Relaxed structures from a DFT study of interstitial H near the interface of Al2O3 on Al0.25Ga0.75N(0001)

They can include metastable forms and reference structures, such as a clean host or a free molecule. Learned potentials proposed many of the starting structures, and made any amorphous part.

A periodic cell (Al71Ga56H5N75O79, charge -1), relaxed in r2SCAN:
286
Lattice="11.4785 0 0 -0.4415 11.47 0 -0.3357 -0.4538 23.5157" pbc="T T T"
N 5.567 3.17 0.043
N 0.79 10.091 0.039
N 2.528 4.029 0.093
N 10.946 4.789 0.133
N 7.841 5.489 0.072
N 0.345 1.684 0.167
N 8.719 2.395 0.162
N 4.709 6.29 0.202
N 6.915 8.587 0.18
N 3.956 9.315 0.23
N 6.513 0.165 0.325
N 1.726 7.094 0.286
N 10.039 7.843 0.335
N 9.079 10.915 0.308
Ga 2.173 2.2 0.688
Ga 7.342 3.712 0.706
Ga 2.567 10.613 0.733
Al 5.141 1.451 0.76
Ga 10.48 2.991 0.786
Ga 4.315 4.464 0.773
Ga 1.218 5.265 0.815
Ga 9.569 5.998 0.829
Ga 6.536 6.76 0.787
Al 3.482 7.573 0.849
Ga 10.93 11.339 0.779
Al 8.263 0.715 0.887
Ga 0.351 8.374 0.883
Ga 8.659 9.09 0.905
Al 5.659 9.833 0.861
N 2.164 2.262 2.614
N 5.11 1.378 2.697
N 10.532 2.941 2.731
N 7.387 3.714 2.7
N 4.323 4.498 2.729
N 6.52 6.792 2.741
N 3.398 7.544 2.736
N 5.665 9.882 2.748
N 2.599 10.606 2.653
N 10.859 11.346 2.686
N 8.203 0.683 2.764
N 1.227 5.328 2.764
N 9.609 6.009 2.778
N 0.393 8.343 2.817
N 8.709 9.075 2.82
Al 6.461 0.188 3.346
Ga 5.613 3.166 3.325
Ga 2.544 3.998 3.327
Ga 3.872 9.351 3.336
Al 3.283 0.896 3.381
Ga 0.451 1.613 3.39
Ga 8.743 2.465 3.359
Ga 10.949 4.725 3.385
Ga 7.826 5.493 3.363
Ga 4.75 6.279 3.357
Al 1.669 7.068 3.381
Ga 10.079 7.816 3.387
Ga 6.946 8.572 3.411
Ga 0.825 10.232 3.425
Ga 9.131 10.886 3.381
H 1.688 0.461 4.01
N 6.524 0.176 5.252
N 3.452 0.907 5.328
N 8.771 2.479 5.327
N 5.644 3.219 5.29
N 2.537 3.969 5.294
N 7.804 5.545 5.321
N 4.79 6.313 5.32
N 1.661 7.027 5.285
N 10.024 7.835 5.344
N 3.833 9.387 5.301
N 9.17 10.837 5.346
N 0.277 1.75 5.377
N 10.918 4.711 5.353
N 6.983 8.56 5.367
N 0.816 10.088 5.397
Ga 8.287 0.677 5.924
Ga 5.193 1.434 5.923
Ga 7.407 3.734 5.919
Ga 4.31 4.5 5.889
Ga 1.219 5.246 5.947
Ga 9.599 6.028 5.92
Al 6.524 6.805 5.913
Ga 3.422 7.583 5.915
Ga 0.339 8.312 5.949
Al 8.732 9.088 5.931
Ga 5.625 9.87 5.915
Al 2.545 10.636 5.938
Ga -0.084 -0.079 5.964
Ga 2.091 2.177 5.951
Al 10.484 2.971 5.967
N 4.266 4.494 7.839
N 6.53 6.806 7.806
N 8.75 9.098 7.834
N 2.568 10.603 7.846
N -0.061 -0.053 7.936
N 8.286 0.705 7.894
N 5.173 1.449 7.884
N 2.058 2.228 7.944
N 10.486 2.913 7.885
N 7.436 3.701 7.882
N 1.249 5.221 7.936
N 9.613 6.013 7.871
N 3.43 7.622 7.877
N 0.343 8.304 7.908
N 5.582 9.875 7.872
Ga 5.628 3.239 8.448
Ga 4.754 6.297 8.414
Ga 6.96 8.618 8.44
Ga 6.506 0.19 8.51
Ga 3.399 0.922 8.51
Al 0.327 1.69 8.541
Al 8.742 2.449 8.473
Al 2.57 3.967 8.483
Ga 10.903 4.723 8.511
Ga 7.838 5.522 8.47
Ga 1.677 7.047 8.51
Ga 10.052 7.791 8.512
Al 3.855 9.376 8.478
Ga 0.805 10.091 8.535
Ga 9.194 10.885 8.503
N 4.766 6.278 10.339
N 8.771 2.465 10.361
N 5.602 3.273 10.39
N 2.653 3.98 10.399
N 7.811 5.536 10.424
N 6.936 8.695 10.381
N 3.855 9.412 10.379
N 6.461 0.202 10.478
N 3.368 0.888 10.491
N 0.3 1.681 10.501
N 10.873 4.698 10.489
N 1.692 7.027 10.492
N 10.057 7.758 10.464
N 0.85 10.043 10.51
N 9.211 10.882 10.456
Ga 7.403 3.716 10.923
Ga 1.234 5.198 10.893
Ga 5.123 1.513 11.031
Al 10.456 2.929 11.047
Al 4.381 4.563 10.99
Ga 6.501 6.864 10.959
Ga 3.493 7.596 10.977
Ga 8.745 9.106 11.004
Al 5.595 9.905 10.995
Ga 8.278 0.682 11.073
Ga 2.083 2.227 11.063
Ga 0.338 8.256 11.145
Al 2.552 10.598 11.116
Ga -0.061 -0.184 11.184
Ga 9.538 6.008 11.178
H 8.31 0.691 12.608
O 1.165 4.987 12.726
O 6.597 7.334 12.73
O 5.342 9.898 12.738
O 7.337 3.369 12.761
O 4.739 4.764 12.753
O 3.872 7.475 12.783
O 9.063 8.959 12.829
O 4.735 2.024 12.858
O 10.407 2.972 12.877
O 2.593 10.783 12.917
O 1.871 2.42 12.991
O 9.001 6.103 13.014
O -0.248 10.724 12.993
O 0.231 7.874 13.054
Al 5.69 3.389 13.629
Al 8.156 7.641 13.558
Al 8.763 2.847 13.75
Al 0.517 3.557 13.668
Al 5.322 8.282 13.699
Al 3.984 6.028 13.805
Al 0.832 6.37 13.786
Al 4.171 10.725 13.835
Al 10.572 9.191 13.948
Al 3.317 2.169 13.99
Al 1.139 11.159 14.188
O 8.683 1.279 14.629
O -0.368 5.348 14.599
O 2.402 6.171 14.655
O 5.539 0.396 14.822
O 4.139 3.545 14.846
Al 9.331 5.699 14.801
O 6.963 8.555 14.758
O 5.101 6.765 14.921
O 4.243 9.297 14.87
O 3.088 0.7 15.007
O 9.598 7.599 14.991
O 0.432 0.806 15.053
O 6.677 2.909 15.093
O 9.024 3.946 15.058
O 0.749 9.655 15.126
O 9.473 10.191 15.121
Al 10.163 0.445 15.258
Al 7.038 1.085 15.441
O 0.864 3.354 15.402
O 7.519 5.845 15.526
Al 8.001 9.54 15.847
Al 6.507 7.229 16.014
Al 7.494 4.133 16.186
Al -0.117 4.739 16.331
Al 4.501 0.757 16.362
Al 2.349 6.355 16.423
O 7.262 11.007 16.411
Al 0.553 1.925 16.553
Al 4.346 3.867 16.59
Al 4.026 9.028 16.562
O 2.509 8.103 16.733
O 10.306 1.279 16.78
O 9.742 5.691 16.817
Al 0.986 9.119 16.777
O 0.731 6.147 16.872
Al 9.648 7.474 16.912
O 6.145 1.337 17.043
O 7.984 8.165 16.982
O 3.812 2.274 17.141
O 5.928 4.421 17.233
O 5.308 7.944 17.22
O 3.261 5.118 17.286
O 10.803 8.783 17.301
O 3.945 10.661 17.296
O -0.208 3.406 17.545
O 8.485 3.701 17.667
Al 7.159 0.287 17.936
O 1.5 1.312 17.982
Al 9.609 2.384 17.951
O 1.566 9.808 18.363
O 8.482 1.11 18.649
Al 9.074 5.248 18.558
Al 3.288 2.243 18.834
O 9.718 7.127 18.862
Al 5.065 7.575 18.944
Al 10.264 9.201 18.983
Al 1.513 -0.083 19.099
Al 5.891 4.543 19.061
O 5.893 10.699 19.083
O 2.103 3.591 19.205
Al 2.921 5.225 19.24
O 3.739 8.725 19.248
O 8.667 10.021 19.191
Al 4.077 10.568 19.217
O -0.643 10.917 19.184
Al 0.27 3.371 19.335
O 4.647 5.911 19.289
O 1.68 6.562 19.349
O 3.398 0.528 19.462
O 10.555 2.061 19.479
O 4.796 3.185 19.532
O 10.642 4.851 19.469
Al 1.941 8.365 19.521
Al 9.839 0.391 19.564
O 7.528 5.12 19.577
Al -0.19 6.572 19.695
Al 7.099 9.59 19.71
O 6.503 7.993 19.789
O 0.116 8.425 19.951
O 1.58 -0.348 21.006
O 6.712 1.993 21.222
O 0.536 3.538 21.209
O 3.04 5.048 21.157
O 3.977 10.524 21.175
O 9.278 0.521 21.285
O 2.047 8.585 21.334
O 3.392 2.209 21.409
Al 5.223 2.845 21.443
O 5.786 4.674 21.419
Al 3.176 0.375 21.549
O 8.933 3.761 21.474
Al 7.586 5.039 21.527
O 10.806 6.277 21.457
O 7.209 9.669 21.478
O 8.014 6.835 21.606
O 4.82 7.548 21.571
O 9.996 9.188 21.598
Al 0.466 9.514 21.624
Al 2.231 3.569 21.742
Al 10.586 4.457 21.748
Al 8.328 2.033 21.786
Al 6.618 7.982 21.755
Al 4.461 5.808 21.858
Al 3.671 8.913 21.894
Al 9.623 7.453 22.027
Al 8.719 10.385 22.016
H -0.016 1.219 22.662
H 6.196 -0.296 22.814
H 1.348 6.668 22.782
N 3.146 0.432 23.505

A periodic cell (Al71Ga56H5N75O79, charge -1), relaxed in r2SCAN:
286
Lattice="11.4785 0 0 -0.4415 11.47 0 -0.3357 -0.4538 23.5157" pbc="T T T"
N 3.495 0.882 0
N 5.575 3.182 0.02
N 0.799 10.082 0.046
N 8.716 2.394 0.14
N 2.529 3.998 0.114
N 10.949 4.797 0.109
N 7.841 5.494 0.062
N 0.352 1.68 0.178
N 4.709 6.288 0.208
N 6.918 8.591 0.186
N 3.95 9.322 0.249
N 6.541 0.155 0.304
N 1.74 7.072 0.272
N 10.034 7.842 0.318
N 9.112 10.917 0.32
Al 5.184 1.456 0.71
Ga 2.179 2.175 0.715
Ga 10.47 3.006 0.739
Ga 7.347 3.718 0.689
Ga 4.317 4.46 0.776
Ga 1.221 5.246 0.814
Ga 9.569 5.999 0.813
Ga 6.537 6.762 0.79
Ga 0.353 8.339 0.841
Ga 2.564 10.618 0.751
Ga 10.955 11.335 0.797
Al 8.285 0.715 0.882
Al 3.485 7.573 0.858
Ga 8.665 9.092 0.907
Al 5.661 9.834 0.87
N 5.195 1.397 2.636
N 2.153 2.16 2.674
N 10.502 2.975 2.679
N 7.394 3.728 2.681
N 4.307 4.485 2.731
N 6.516 6.799 2.741
N 3.392 7.561 2.741
N 2.548 10.665 2.696
N 10.95 11.364 2.728
N 8.248 0.679 2.757
N 1.239 5.288 2.761
N 9.604 6.01 2.761
N 0.387 8.279 2.769
N 8.721 9.092 2.82
N 5.652 9.892 2.752
Al 6.509 0.183 3.343
Al 3.466 0.931 3.301
Ga 0.356 1.7 3.332
Ga 5.636 3.191 3.322
Ga 8.733 2.474 3.354
Ga 2.541 3.948 3.371
Ga 10.945 4.74 3.382
Ga 7.826 5.501 3.363
Ga 4.742 6.281 3.366
Al 1.679 7.031 3.381
Ga 10.065 7.803 3.385
Ga 6.946 8.583 3.418
Ga 3.851 9.376 3.381
Ga 0.805 10.093 3.372
Ga 9.179 10.893 3.416
N 6.548 0.175 5.242
N 3.509 0.914 5.165
N 0.254 1.765 5.247
N 8.768 2.482 5.313
N 5.652 3.227 5.278
N 2.533 3.923 5.318
N 10.916 4.713 5.341
N 7.803 5.547 5.316
N 4.783 6.315 5.32
N 1.665 7.003 5.278
N 10.018 7.827 5.334
N 3.8 9.42 5.327
N 0.804 10.035 5.28
N 6.981 8.567 5.366
N 9.204 10.842 5.361
Ga 8.31 0.67 5.926
Ga 5.2 1.432 5.884
Al 10.492 2.963 5.934
Ga 7.41 3.737 5.92
Ga 4.298 4.492 5.893
Ga 9.598 6.025 5.923
Al 6.521 6.808 5.912
Ga 3.416 7.603 5.92
Ga 0.341 8.296 5.925
Al 8.739 9.097 5.934
Ga 5.606 9.876 5.918
Ga 0.017 -0.06 5.985
Ga 2.075 2.051 5.978
Ga 1.23 5.219 5.952
Al 2.45 10.737 5.967
H 1.715 0.432 6.572
N 5.156 1.441 7.85
N 4.276 4.495 7.841
N 6.537 6.803 7.803
N 8.752 9.091 7.835
N 8.281 0.704 7.893
N 10.498 2.901 7.858
N 7.44 3.697 7.878
N 1.252 5.23 7.938
N 9.619 6.009 7.87
N 3.438 7.613 7.88
N 0.349 8.316 7.886
N 5.593 9.868 7.874
N 2.6 10.572 7.89
N -0.093 -0.062 7.97
N 2.063 2.267 7.998
Ga 5.626 3.228 8.437
Ga 4.762 6.293 8.414
Ga 6.967 8.613 8.44
Ga 6.497 0.191 8.498
Ga 3.383 0.917 8.517
Al 8.752 2.444 8.462
Al 2.579 3.984 8.498
Ga 10.912 4.713 8.502
Ga 7.842 5.519 8.468
Ga 1.679 7.056 8.505
Ga 10.062 7.793 8.505
Al 3.873 9.359 8.491
Ga 0.813 10.101 8.541
Ga 9.182 10.879 8.513
Al 0.336 1.685 8.552
N 4.774 6.276 10.34
N 8.78 2.465 10.353
N 5.608 3.267 10.383
N 2.663 3.994 10.416
N 7.816 5.533 10.422
N 6.944 8.691 10.382
N 3.867 9.402 10.394
N 6.461 0.2 10.471
N 3.373 0.887 10.502
N 0.303 1.681 10.513
N 10.879 4.693 10.483
N 1.695 7.029 10.491
N 10.065 7.757 10.46
N 0.852 10.042 10.52
N 9.204 10.88 10.471
Ga 7.409 3.711 10.917
Ga 1.236 5.202 10.895
Ga 5.126 1.51 11.031
Al 10.461 2.928 11.049
Al 4.391 4.563 10.992
Ga 6.508 6.861 10.959
Ga 3.499 7.589 10.981
Ga 8.749 9.102 11.005
Al 5.604 9.901 10.996
Ga 8.276 0.684 11.07
Ga 2.09 2.232 11.057
Ga 0.343 8.258 11.146
Al 2.559 10.594 11.117
Ga -0.061 -0.184 11.185
Ga 9.545 6.005 11.17
H 8.291 0.718 12.606
O 1.157 4.988 12.73
O 6.602 7.327 12.733
O 5.356 9.893 12.741
O 7.346 3.374 12.759
O 4.752 4.763 12.756
O 3.875 7.466 12.79
O 9.069 8.956 12.832
O 4.748 2.024 12.862
O 10.412 2.972 12.88
O 2.601 10.782 12.923
O 1.88 2.422 12.994
O 9.011 6.102 13.012
O -0.244 10.728 13.001
O 0.235 7.877 13.059
Al 5.701 3.391 13.626
Al 8.161 7.638 13.558
Al 8.769 2.846 13.75
Al 0.527 3.549 13.667
Al 5.326 8.275 13.699
Al 3.989 6.019 13.811
Al 0.835 6.372 13.787
Al 4.183 10.718 13.831
Al 10.578 9.194 13.945
Al 3.329 2.17 13.988
Al 1.148 11.16 14.188
O 8.692 1.279 14.634
O -0.364 5.363 14.614
O 2.403 6.166 14.663
O 5.545 0.39 14.822
O 4.144 3.55 14.847
Al 9.335 5.698 14.798
O 6.968 8.55 14.761
O 5.104 6.759 14.928
O 4.248 9.293 14.87
O 3.094 0.706 15.012
O 9.596 7.596 14.996
O 0.44 0.806 15.058
O 6.684 2.908 15.093
O 9.032 3.945 15.061
O 0.76 9.658 15.131
O 9.48 10.189 15.125
Al 10.171 0.442 15.26
Al 7.044 1.082 15.439
O 0.861 3.356 15.405
O 7.526 5.842 15.53
Al 8.006 9.536 15.847
Al 6.512 7.225 16.015
Al 7.501 4.131 16.187
Al -0.115 4.739 16.335
Al 4.507 0.755 16.357
Al 2.352 6.348 16.43
O 7.266 11.003 16.413
Al 0.558 1.926 16.554
Al 4.353 3.867 16.589
Al 4.03 9.025 16.56
O 2.513 8.098 16.739
O 10.314 1.272 16.786
O 9.745 5.69 16.829
Al 0.993 9.12 16.778
O 0.74 6.133 16.901
Al 9.649 7.472 16.91
O 6.149 1.336 17.042
O 7.987 8.165 16.989
O 3.819 2.272 17.139
O 5.934 4.421 17.235
O 5.313 7.944 17.224
O 3.271 5.116 17.294
O 10.811 8.777 17.302
O 3.951 10.659 17.297
O -0.209 3.404 17.55
O 8.489 3.696 17.671
Al 7.162 0.286 17.936
O 1.509 1.318 17.991
Al 9.613 2.38 17.952
O 1.573 9.809 18.365
Al 9.078 5.245 18.56
O 8.485 1.106 18.651
Al 3.277 2.238 18.823
O 9.726 7.127 18.87
Al 5.068 7.578 18.945
Al 10.271 9.197 18.982
Al 1.518 -0.085 19.101
Al 5.891 4.546 19.06
O 5.899 10.702 19.089
O 2.103 3.591 19.205
Al 2.927 5.219 19.246
O 8.675 10.018 19.196
Al 4.082 10.568 19.216
O -0.635 10.915 19.182
Al 0.276 3.363 19.335
O 4.648 5.917 19.301
O 3.743 8.728 19.255
O 1.691 6.561 19.363
O 3.401 0.526 19.467
O 10.558 2.057 19.483
O 4.787 3.193 19.53
O 10.644 4.844 19.488
Al 1.949 8.365 19.525
Al 9.844 0.386 19.561
O 7.529 5.125 19.573
Al -0.179 6.573 19.691
Al 7.105 9.596 19.719
O 6.497 8.003 19.802
O 0.125 8.427 19.95
O 1.581 -0.347 21.013
O 6.708 1.993 21.203
O 0.542 3.528 21.213
O 3.042 5.035 21.172
O 3.982 10.524 21.184
O 9.283 0.52 21.283
O 2.051 8.586 21.341
O 3.394 2.202 21.414
Al 5.222 2.851 21.427
O 5.789 4.679 21.414
Al 3.18 0.373 21.548
O 8.93 3.763 21.466
Al 7.586 5.044 21.52
O 10.813 6.286 21.453
O 7.226 9.671 21.489
O 8.012 6.84 21.599
O 4.819 7.552 21.59
O 10.009 9.191 21.6
Al 0.472 9.512 21.624
Al 10.588 4.464 21.718
Al 8.324 2.032 21.765
Al 2.233 3.554 21.756
Al 6.619 7.987 21.76
Al 4.463 5.808 21.861
Al 3.67 8.917 21.908
Al 9.621 7.456 22.011
Al 8.738 10.389 22.023
H 0.01 1.204 22.672
H 6.243 -0.33 22.795
H 1.379 6.631 22.767

A periodic cell (Al71Ga56H5N75O79, charge -1), relaxed in r2SCAN:
286
Lattice="11.4785 0 0 -0.4415 11.47 0 -0.3357 -0.4538 23.5157" pbc="T T T"
N 3.479 0.883 0.015
N 5.58 3.174 0.034
N 0.815 10.07 0.028
N 8.719 2.397 0.125
N 2.529 3.992 0.132
N 10.953 4.816 0.095
N 7.846 5.49 0.069
N 0.352 1.684 0.163
N 4.716 6.285 0.211
N 6.928 8.593 0.19
N 6.508 0.153 0.274
N 1.741 7.076 0.278
N 10.039 7.855 0.329
N 3.948 9.318 0.253
N 9.112 10.928 0.306
Al 5.163 1.453 0.729
Ga 10.474 3.018 0.722
Ga 7.36 3.709 0.713
Al 8.254 0.714 0.845
Ga 2.159 2.17 0.75
Ga 4.324 4.455 0.78
Ga 1.219 5.252 0.812
Ga 9.573 6.008 0.818
Ga 6.548 6.763 0.794
Ga 2.564 10.615 0.761
Ga 10.969 11.328 0.769
Al 3.488 7.566 0.854
Ga 0.358 8.349 0.855
Ga 8.674 9.117 0.927
Al 5.664 9.833 0.862
N 10.528 3.046 2.639
N 8.138 0.664 2.685
N 5.139 1.392 2.67
N 2.111 2.152 2.716
N 7.418 3.701 2.704
N 4.315 4.478 2.736
N 6.53 6.796 2.746
N 3.401 7.548 2.739
N 5.65 9.875 2.747
N 2.57 10.653 2.721
N -0.46 11.303 2.67
N 1.251 5.304 2.761
N 9.606 6.038 2.769
N 0.401 8.283 2.794
N 8.734 9.14 2.839
Al 6.472 0.176 3.326
Al 3.415 0.93 3.337
Ga 5.653 3.181 3.322
Ga 2.535 3.949 3.344
Ga 0.244 1.657 3.378
Ga 8.806 2.387 3.379
Ga 10.95 4.764 3.366
Ga 7.837 5.481 3.361
Ga 4.758 6.273 3.355
Al 1.687 7.033 3.38
Ga 10.059 7.835 3.386
Ga 6.971 8.591 3.409
Ga 3.873 9.351 3.351
Ga 0.824 10.094 3.381
Ga 9.19 11.023 3.425
H 10.05 1.167 3.989
N 6.52 0.173 5.239
N 3.411 0.888 5.261
N 5.636 3.211 5.287
N 2.546 3.975 5.304
N 10.926 4.695 5.339
N 7.806 5.545 5.321
N 4.793 6.309 5.317
N 1.665 7.028 5.282
N 10.034 7.824 5.344
N 3.838 9.38 5.307
N 0.824 10.12 5.341
N 0.352 1.728 5.368
N 8.75 2.502 5.37
N 6.983 8.552 5.366
N 9.16 10.791 5.411
Ga 8.294 0.676 5.927
Ga 5.18 1.422 5.899
Ga 7.4 3.739 5.931
Ga 4.316 4.502 5.889
Ga 1.218 5.244 5.947
Ga 9.606 6.012 5.917
Al 6.527 6.802 5.91
Ga 3.428 7.575 5.917
Ga 0.344 8.324 5.934
Al 8.729 9.061 5.949
Ga 5.635 9.865 5.913
Al 2.548 10.627 5.923
Ga 11.379 -0.083 5.961
Ga 2.114 2.188 5.956
Al 10.501 2.944 5.952
N 4.269 4.491 7.839
N 6.532 6.801 7.804
N 2.569 10.6 7.831
N -0.054 -0.06 7.934
N 8.284 0.699 7.9
N 5.163 1.439 7.86
N 2.071 2.224 7.947
N 10.5 2.899 7.875
N 7.431 3.701 7.896
N 1.252 5.218 7.933
N 9.619 6.001 7.869
N 3.434 7.617 7.876
N 0.349 8.308 7.891
N 8.751 9.075 7.852
N 5.586 9.87 7.87
Ga 5.625 3.23 8.444
Ga 4.759 6.292 8.415
Ga 6.959 8.609 8.447
Ga 6.505 0.186 8.504
Ga 3.401 0.914 8.514
Al 0.336 1.682 8.539
Al 8.747 2.444 8.462
Al 2.575 3.965 8.484
Ga 10.908 4.711 8.506
Ga 7.84 5.52 8.472
Ga 1.679 7.046 8.504
Ga 10.06 7.78 8.51
Al 3.857 9.373 8.471
Ga 0.809 10.089 8.536
Ga 9.195 10.874 8.494
N 4.769 6.273 10.339
N 8.779 2.461 10.355
N 5.603 3.264 10.387
N 2.657 3.977 10.399
N 7.814 5.533 10.427
N 6.937 8.691 10.386
N 3.857 9.409 10.374
N 6.462 0.198 10.473
N 3.372 0.882 10.492
N 0.307 1.676 10.5
N 10.878 4.691 10.486
N 1.696 7.023 10.486
N 10.066 7.75 10.463
N 0.855 10.038 10.509
N 9.216 10.876 10.45
Ga 7.407 3.709 10.916
Ga 1.237 5.195 10.891
Ga 5.127 1.507 11.034
Al 10.461 2.923 11.044
Al 4.385 4.558 10.989
Ga 6.505 6.858 10.963
Ga 3.497 7.592 10.975
Ga 8.75 9.1 10.999
Al 5.597 9.902 10.993
Ga 8.284 0.677 11.064
Ga 2.088 2.223 11.062
Ga 0.343 8.251 11.145
Al 2.556 10.592 11.116
Ga -0.059 -0.19 11.181
Ga 9.543 6.002 11.177
H 8.314 0.684 12.6
O 1.17 4.986 12.725
O 6.6 7.329 12.733
O 5.341 9.896 12.736
O 7.342 3.363 12.757
O 4.745 4.76 12.752
O 3.875 7.472 12.782
O 9.069 8.954 12.826
O 4.741 2.019 12.859
O 10.413 2.97 12.875
O 2.595 10.777 12.916
O 1.877 2.419 12.991
O 9.008 6.1 13.014
O -0.243 10.721 12.992
O 0.238 7.872 13.053
Al 5.697 3.385 13.628
Al 8.161 7.638 13.557
Al 8.768 2.845 13.748
Al 0.523 3.555 13.667
Al 5.325 8.281 13.699
Al 3.991 6.024 13.805
Al 0.84 6.369 13.786
Al 4.174 10.725 13.837
Al 10.577 9.187 13.946
Al 3.324 2.167 13.991
Al 1.145 11.154 14.185
O 8.691 1.276 14.625
O -0.361 5.348 14.6
O 2.408 6.167 14.658
O 5.55 0.392 14.822
O 4.146 3.543 14.846
Al 9.338 5.697 14.8
O 6.969 8.554 14.758
O 5.106 6.763 14.922
O 4.247 9.296 14.872
O 3.101 0.693 15.003
O 9.605 7.596 14.99
O 0.443 0.802 15.053
O 6.686 2.908 15.092
O 9.031 3.944 15.057
O 0.757 9.65 15.123
O 9.48 10.189 15.119
Al 10.172 0.443 15.255
Al 7.048 1.082 15.441
O 0.869 3.352 15.401
O 7.527 5.843 15.526
Al 8.008 9.538 15.846
Al 6.514 7.226 16.013
Al 7.501 4.132 16.187
Al -0.11 4.739 16.331
Al 4.514 0.754 16.36
Al 2.358 6.35 16.427
O 7.27 11.005 16.412
Al 0.561 1.925 16.551
Al 4.356 3.865 16.59
Al 4.034 9.027 16.565
O 2.517 8.099 16.735
O 10.315 1.28 16.776
O 9.75 5.689 16.818
Al 0.994 9.117 16.775
O 0.74 6.143 16.879
Al 9.655 7.472 16.91
O 6.155 1.336 17.043
O 7.991 8.162 16.981
O 3.821 2.269 17.135
O 5.936 4.42 17.235
O 5.317 7.941 17.221
O 3.273 5.116 17.288
O 10.811 8.781 17.298
O 3.958 10.66 17.298
O -0.203 3.407 17.547
O 8.493 3.701 17.668
Al 7.167 0.286 17.938
Al 9.618 2.385 17.949
O 1.511 1.312 17.981
O 1.577 9.809 18.358
O 8.492 1.11 18.644
Al 9.079 5.248 18.56
Al 3.283 2.239 18.822
O 9.729 7.123 18.859
Al 5.072 7.576 18.945
Al 10.274 9.202 18.979
Al 1.524 -0.085 19.097
Al 5.893 4.545 19.064
O 5.903 10.702 19.09
O 2.106 3.589 19.195
O 3.75 8.729 19.247
O 8.675 10.019 19.184
Al 4.086 10.57 19.221
O -0.632 10.918 19.177
Al 0.282 3.366 19.335
Al 2.93 5.214 19.25
O 4.648 5.916 19.3
O 1.693 6.557 19.353
O 3.404 0.527 19.463
O 10.565 2.059 19.477
O 4.785 3.194 19.529
O 10.648 4.847 19.485
Al 1.956 8.362 19.516
Al 9.848 0.389 19.557
O 7.53 5.127 19.572
Al -0.177 6.576 19.689
Al 7.109 9.592 19.716
O 6.503 7.998 19.799
O 0.131 8.427 19.939
O 1.585 -0.352 21.007
O 6.709 1.996 21.191
O 0.549 3.534 21.211
O 3.045 5.029 21.177
O 3.977 10.524 21.187
O 9.282 0.521 21.272
O 2.059 8.576 21.329
O 3.396 2.2 21.422
Al 5.224 2.848 21.436
O 5.792 4.676 21.415
O 10.815 6.297 21.447
O 8.934 3.767 21.457
Al 7.59 5.043 21.527
O 7.231 9.668 21.483
Al 3.174 0.372 21.562
O 8.018 6.838 21.604
O 4.824 7.551 21.592
O 10.014 9.192 21.589
Al 0.481 9.503 21.616
Al 10.592 4.473 21.711
Al 8.325 2.037 21.758
Al 2.235 3.55 21.773
Al 6.626 7.987 21.766
Al 4.466 5.806 21.864
Al 3.671 8.914 21.91
Al 9.625 7.462 22.022
Al 8.742 10.391 22.015
H 0.029 1.216 22.658
H 6.165 -0.328 22.765
H 1.371 6.645 22.773
